Relaxed structures: P-6m2 InSe(0001) on R-3m CdCl2(0001)

1 cell of InSe(0001) on 1 of CdCl2(0001), with [11-20] along [1-210]; the film is strained by −4.6% and −4.6% in the plane and +3.1% along its normal. The learned potential PET-MAD placed the film on the substrate, for up to three pairs of terminations. DFT then relaxed up to 6 Å on each side of the interface, with the rest of the substrate held and the rest of the film rigid, and the same atoms of each slab alone.

The interface (4 Cd, 8 Cl, 8 In and 8 Se atoms), relaxed in r2SCAN+rVV10:
28
Lattice="3.8401 0 0 -1.9201 3.3256 0 0 0 69.12" pbc="T T F"
Cl 1.917 1.107 7.034
Cd 1.918 3.325 8.477
Cl -0.002 2.217 9.913
Cl 0 0 12.874
Cd 0 2.217 14.314
Cl 1.92 1.109 15.753
Cl 0 2.217 18.666
Cd 1.92 1.109 20.106
Cl 0 0 21.545
Cl 1.914 1.097 24.499
Cd 1.913 3.313 25.931
Cl -0.007 2.204 27.363
Se 1.909 3.301 30.456
In -0.011 2.192 31.822
In -0.013 2.187 34.596
Se 1.907 3.296 35.964
Se -0.021 2.183 39.161
In 1.899 1.075 40.528
In 1.896 1.075 43.3
Se -0.024 2.184 44.667
Se 1.911 3.295 47.875
In -0.009 2.186 49.242
In -0.014 2.187 52.016
Se 1.907 3.296 53.383
Se -0.021 2.183 56.58
In 1.899 1.075 57.947
In 1.904 1.079 60.72
Se -0.015 2.186 62.087

The strained slab of P-6m2 InSe(0001) alone (8 In and 8 Se atoms), relaxed in r2SCAN+rVV10:
16
Lattice="3.8401 0 0 -1.9201 3.3256 0 0 0 44.8" pbc="T T F"
Se 1.907 3.295 6.586
In -0.014 2.186 7.953
In -0.016 2.182 10.727
Se 1.904 3.291 12.091
Se -0.023 2.179 15.288
In 1.896 1.07 16.655
In 1.893 1.07 19.427
Se -0.026 2.179 20.795
Se 1.909 3.29 24.002
In -0.011 2.181 25.369
In -0.016 2.182 28.143
Se 1.904 3.291 29.51
Se -0.023 2.179 32.707
In 1.896 1.07 34.074
In 1.901 1.074 36.847
Se -0.018 2.181 38.214
